Relaxed structures from a DFT study of gaseous GaBr3(OMe2); name: tribromo(dimethyl ether)gallium

They can include metastable forms and fragments. An ion may have rearranged or come apart. Learned potentials proposed many of the starting structures.

The neutral form of GaBr3(OMe2) (3 Br, 2 C, 1 Ga, 6 H and 1 O atoms, singlet), relaxed in ωB97X-D3(BJ):
13
pbc="F F F"
Ga -0.759 0.918 -1.352
Br 0.871 1.357 -2.892
Br -2.048 -0.944 -1.732
Br -1.826 2.717 -0.435
C 1.234 -0.854 -0.067
O 0.324 0.223 0.227
C -0.41 0.008 1.448
H 1.945 -0.95 0.768
H 0.672 -1.789 -0.211
H 1.765 -0.584 -0.987
H -1.039 0.892 1.606
H 0.308 -0.101 2.274
H -1.036 -0.893 1.353

The cation of GaBr3(OMe2) (3 Br, 2 C, 1 Ga, 6 H and 1 O atoms, charge +1, doublet), relaxed in ωB97X-D3(BJ):
13
pbc="F F F"
Ga 1.112 0.509 1.256
Br -0.078 0 3.225
Br 0.259 2.592 1.955
Br 3.245 0.037 0.862
C 0.491 -0.774 -1.376
O -0.012 -0.065 -0.205
C -1.458 0.097 -0.197
H 0.046 -1.779 -1.393
H 1.581 -0.835 -1.281
H 0.213 -0.202 -2.271
H -1.727 0.66 0.704
H -1.749 0.657 -1.097
H -1.923 -0.898 -0.181

The anion of GaBr3(OMe2) (3 Br, 2 C, 1 Ga, 6 H and 1 O atoms, charge -1, doublet), relaxed in ωB97X-D3(BJ):
13
pbc="F F F"
Ga -2.332 1.613 -1.462
Br -0.98 0.899 -3.312
Br -3.014 -0.364 -0.282
Br -0.925 2.891 0.006
C 1.078 -0.659 -0.572
O 1.49 -1.031 0.734
C 0.613 -0.515 1.715
H 0.07 -1.046 -0.804
H 1.055 0.439 -0.693
H 1.802 -1.086 -1.283
H 0.986 -0.843 2.698
H -0.419 -0.887 1.571
H 0.576 0.59 1.685

The neutral form of GaBr2(OMe2) (2 Br, 2 C, 1 Ga, 6 H and 1 O atoms, doublet), relaxed in ωB97X-D3(BJ):
12
pbc="F F F"
Ga 0.311 -0.186 -2.059
Br -1.879 -0.161 -2.853
Br 1.272 1.929 -1.742
C 1.1 -0.699 0.785
O -0.087 -0.539 -0.003
C -1.046 0.322 0.63
H 1.764 -1.366 0.236
H 0.832 -1.148 1.744
H 1.586 0.268 0.934
H -1.914 0.364 -0.024
H -0.62 1.321 0.756
H -1.319 -0.106 1.597

The cation of GaBr2(OMe2) (2 Br, 2 C, 1 Ga, 6 H and 1 O atoms, charge +1, singlet), relaxed in ωB97X-D3(BJ):
12
pbc="F F F"
Ga 0.322 -1.76 0.74
Br 2.301 -1.862 1.709
Br -1.388 -3.101 0.357
C 0.953 1.089 0.111
O -0.002 -0.015 0.019
C -1.217 0.347 -0.711
H 1.812 0.734 0.674
H 1.243 1.371 -0.9
H 0.464 1.913 0.629
H -1.865 -0.525 -0.725
H -1.693 1.173 -0.183
H -0.931 0.635 -1.722

The anion of GaBr2(OMe2) (2 Br, 2 C, 1 Ga, 6 H and 1 O atoms, charge -1, singlet), relaxed in ωB97X-D3(BJ):
12
pbc="F F F"
Ga 0.518 -0.347 -2.422
Br -1.938 0.178 -2.892
Br 1.247 1.995 -1.6
C 1.079 -0.694 0.843
O -0.14 -0.712 0.132
C -1.062 0.24 0.634
H 1.748 -1.407 0.358
H 0.921 -0.994 1.89
H 1.535 0.301 0.807
H -1.947 0.188 0.002
H -0.64 1.248 0.571
H -1.32 0.004 1.677
